Relaxed structures from a DFT study of the aqueous cleavage of the Si-N bond of Si(OH)3-NHSiH3 (a cluster model of silicon nitride) by HF with acetic acid; 3 further explicit waters, its parts already together

They can include metastable forms and fragments. Learned potentials proposed many of the starting structures.

The reactants' complex (2 C, 1 F, 18 H, 1 N, 8 O and 2 Si atoms, singlet), relaxed in B3LYP-D4 in a continuum of water:
32
pbc="F F F"
O 2.783 -0.133 -0.966
Si 1.628 -0.206 0.196
O 0.652 1.127 0.029
O 0.759 -1.589 0.111
N 2.298 -0.193 1.758
Si 2.221 -1.408 2.995
F -0.342 -1.932 -2.254
C -3.397 0.786 2.659
C -2.425 0.701 1.521
O -1.322 1.394 1.709
O -2.638 0.034 0.507
O 0.028 1.711 -2.556
O -1.815 -0.078 -1.972
O 1.513 -0.401 -3.391
H 2.474 -0.207 -1.902
H 0.469 1.466 -0.882
H 0.338 -1.814 -0.758
H 2.786 0.661 2.03
H 3.047 -0.932 4.131
H 0.834 -1.64 3.475
H 2.749 -2.711 2.518
H -1.177 -0.955 -2.102
H -2.936 0.347 3.558
H -4.324 0.254 2.416
H -3.61 1.843 2.883
H -0.635 1.274 0.975
H -0.05 2.545 -3.043
H 0.627 1.117 -3.071
H -1.237 0.706 -2.217
H -2.043 0.009 -0.995
H 0.847 -1.086 -3.132
H 1.899 -0.687 -4.232

The products' complex (2 C, 1 F, 18 H, 1 N, 8 O and 2 Si atoms, singlet), relaxed in B3LYP-D4 in a continuum of water:
32
pbc="F F F"
O 1.444 -1.845 0.972
Si 0.64 -2.672 -0.17
O 0.179 -1.685 -1.382
O -0.597 -3.515 0.444
N -0.842 1.334 0.151
Si -1.09 3.114 0.402
F 1.612 -3.806 -0.782
C 3.27 2.082 -1.155
C 2.502 0.827 -0.801
O 2.951 0.064 0.097
O 1.404 0.621 -1.419
O -2.571 -1.9 1.315
O -0.52 -0.311 2.412
O -2.43 -0.688 -1.128
H -1.308 -0.863 2.216
H 0.67 -0.8 -1.426
H -1.366 -3.007 0.816
H -0.706 0.801 1.05
H -1.261 3.706 -0.938
H 0.127 3.598 1.08
H -2.297 3.255 1.239
H 0.003 1.13 -0.431
H 3.337 2.191 -2.248
H 2.706 2.949 -0.773
H 4.273 2.085 -0.711
H -1.624 0.852 -0.338
H -2.745 -1.452 0.452
H -3.421 -2.245 1.626
H 0.23 -0.843 2.073
H -3.032 -0.77 -1.883
H 2.048 -1.092 0.64
H -1.586 -1.116 -1.399

An intermediate (2 C, 1 F, 18 H, 1 N, 8 O and 2 Si atoms, singlet), relaxed in B3LYP-D4 in a continuum of water:
32
pbc="F F F"
O 0.323 -1.073 -0.091
Si 1.779 -0.331 0.249
O 3.21 -1.068 -0.182
O 1.74 1.247 0.784
N 1.737 0.392 -1.573
Si 2.084 -0.743 -2.928
F 1.854 -0.963 1.851
C -3.166 2.04 -1.373
C -1.879 1.275 -1.324
O -0.924 1.484 -2.066
O -1.858 0.332 -0.389
O -0.38 -0.832 3.536
O -1.932 1.15 2.377
O -0.934 -2.728 1.628
H -0.983 -0.18 -0.368
H 3.616 -1.611 0.509
H 1.74 1.345 1.747
H 2.4 1.175 -1.611
H 1.379 -0.225 -4.123
H 3.542 -0.746 -3.158
H 1.577 -2.083 -2.582
H 0.489 -0.761 3.097
H -3.127 2.812 -2.149
H -3.996 1.344 -1.571
H -3.352 2.5 -0.389
H 0.804 0.823 -1.719
H -0.827 -2.152 2.426
H -0.909 -0.09 3.157
H -1.976 0.923 1.427
H -1.512 2.024 2.401
H -0.043 -1.728 0.562
H -0.476 -3.553 1.848
